Relaxed point defects in MgS2Al2Te2 (P-3m1)

Each is one defect in a periodic cell, named by the atoms that it adds and removes. Nearby atoms may have rearranged, and its site needn't be the most stable one. Unless it was free, the lattice is the bulk crystal's, which may come from another functional.

Be in place of one Al atom (Al13BeMg7S14Te14, charge -1), relaxed in r2SCAN+rVV10:
49
Lattice="-8.0372 -6.9604 0 -10.0464 3.4802 0 0 0 -13.0504" pbc="T T T"
Mg -8.037 -6.897 -12.967
Mg -14.065 -3.473 -13.035
Mg -9.992 -3.513 -12.967
Mg -6.086 -3.51 -12.966
Mg -12.058 0.001 -13.04
Mg -8.043 -0.002 -13.034
Mg -4.015 -0.003 -13.034
S -12.07 -4.64 -11.786
S -14.059 -1.153 -11.787
S -10.058 -1.155 -11.786
S -2.011 -1.17 -11.786
S -6.024 -1.149 -11.784
S -8.03 2.311 -11.786
S -8.039 -4.64 -11.692
Be -8.046 -4.652 -9.692
Al -12.027 -4.672 -9.607
Al -14.117 -1.17 -9.609
Al -10.028 -1.196 -9.608
Al -6.08 -1.187 -9.605
Al -1.998 -1.124 -9.607
Al -8.043 2.366 -9.607
Te -9.947 -5.736 -8.452
Te -8.053 -2.436 -8.445
Te -16.179 -2.256 -8.448
Te -12.084 -2.322 -8.376
Te -4.016 -2.299 -8.372
Te -10.035 1.147 -8.369
Te -6.037 1.164 -8.366
Te -12.046 -4.641 -4.703
Te -8.031 -4.642 -4.703
Te -14.063 -1.164 -4.698
Te -10.039 -1.158 -4.699
Te -6.025 -1.163 -4.701
Te -2.005 -1.156 -4.699
Te -8.036 2.323 -4.704
Al -10.036 -5.792 -3.43
Al -16.072 -2.313 -3.429
Al -12.047 -2.314 -3.427
Al -8.032 -2.318 -3.431
Al -4.012 -2.314 -3.429
Al -10.04 1.169 -3.427
Al -6.022 1.168 -3.441
S -10.048 -5.801 -1.266
S -16.074 -2.319 -1.265
S -12.039 -2.329 -1.264
S -8.038 -2.318 -1.267
S -4.037 -2.329 -1.266
S -10.046 1.18 -1.263
S -6.029 1.16 -1.276

Be in place of one Al atom (Al13BeMg7S14Te14, charge +1), relaxed in r2SCAN+rVV10:
49
Lattice="-8.0372 -6.9604 0 -10.0464 3.4802 0 0 0 -13.0504" pbc="T T T"
Mg -8.031 -6.939 -13.01
Mg -10.014 -3.493 -13.03
Mg -6.064 -3.485 -13.047
S -12.063 -4.673 -11.789
S -14.099 -1.184 -11.788
S -10.073 -1.187 -11.787
S -6.047 -1.187 -11.785
S -2.029 -1.204 -11.784
S -8.033 2.28 -11.78
S -8.078 -4.703 -11.666
Be -7.973 -4.57 -9.71
Al -11.984 -4.644 -9.624
Al -10.028 -1.176 -9.62
Al -6.054 -1.171 -9.617
Al -14.112 -1.141 -9.622
Al -1.955 -1.137 -9.619
Al -8.01 2.357 -9.614
Te -9.917 -5.761 -8.394
Te -8.062 -2.447 -8.41
Te -16.198 -2.28 -8.398
Te -12.099 -2.329 -8.348
Te -4.016 -2.306 -8.329
Te -10.016 1.13 -8.329
Te -6.001 1.15 -8.328
Te -12.05 -4.64 -4.705
Te -8.038 -4.633 -4.707
Te -14.077 -1.16 -4.706
Te -10.049 -1.159 -4.703
Te -6.036 -1.158 -4.711
Te -2.009 -1.152 -4.706
Te -8.038 2.326 -4.705
Al -10.041 -5.795 -3.43
Al -16.089 -2.316 -3.43
Al -12.065 -2.317 -3.436
Al -8.043 -2.32 -3.438
Al -4.025 -2.314 -3.442
Al -10.048 1.16 -3.434
Al -6.032 1.161 -3.443
S -10.024 -5.782 -1.257
S -16.079 -2.295 -1.255
S -12.051 -2.314 -1.264
S -8.031 -2.31 -1.265
S -4.019 -2.307 -1.271
S -10.038 1.187 -1.264
S -6.019 1.17 -1.271
Mg -14.071 -3.488 -0.012
Mg -12.061 -0.006 -0.03
Mg -8.047 -0.007 -0.008
Mg -4.016 -0.009 -0.012

Be in place of one Al atom (Al13BeMg7S14Te14, atomic moments summing to 0.6 μB), relaxed in r2SCAN+rVV10:
49
Lattice="-8.0372 -6.9604 0 -10.0464 3.4802 0 0 0 -13.0504" pbc="T T T"
Mg -8.034 -6.927 -13.007
Mg -10.009 -3.496 -13.019
Mg -6.081 -3.497 -13.027
S -12.064 -4.652 -11.797
S -14.086 -1.162 -11.797
S -10.068 -1.168 -11.795
S -6.039 -1.168 -11.794
S -2.021 -1.183 -11.794
S -8.031 2.3 -11.792
S -8.06 -4.671 -11.681
Be -8.005 -4.587 -9.714
Al -12.007 -4.646 -9.63
Al -10.037 -1.179 -9.626
Al -6.072 -1.174 -9.624
Al -14.123 -1.148 -9.629
Al -1.978 -1.133 -9.626
Al -8.025 2.358 -9.622
Te -9.933 -5.751 -8.425
Te -8.065 -2.434 -8.427
Te -16.198 -2.272 -8.424
Te -12.101 -2.318 -8.369
Te -4.023 -2.299 -8.356
Te -10.028 1.143 -8.356
Te -6.015 1.158 -8.352
Te -12.043 -4.637 -4.702
Te -8.032 -4.633 -4.706
Te -14.067 -1.161 -4.705
Te -10.041 -1.158 -4.703
Te -6.028 -1.157 -4.705
Te -2.004 -1.151 -4.703
Te -8.031 2.328 -4.703
Al -10.032 -5.788 -3.435
Al -16.076 -2.307 -3.437
Al -12.053 -2.309 -3.44
Al -8.033 -2.314 -3.442
Al -4.014 -2.31 -3.445
Al -10.039 1.17 -3.439
Al -6.021 1.169 -3.448
S -10.033 -5.79 -1.265
S -16.081 -2.307 -1.266
S -12.052 -2.319 -1.271
S -8.038 -2.315 -1.272
S -4.028 -2.315 -1.277
S -10.044 1.178 -1.27
S -6.026 1.164 -1.278
Mg -14.068 -3.478 -0.016
Mg -12.064 0 -0.03
Mg -8.047 -0.002 -0.012
Mg -4.018 -0.006 -0.017
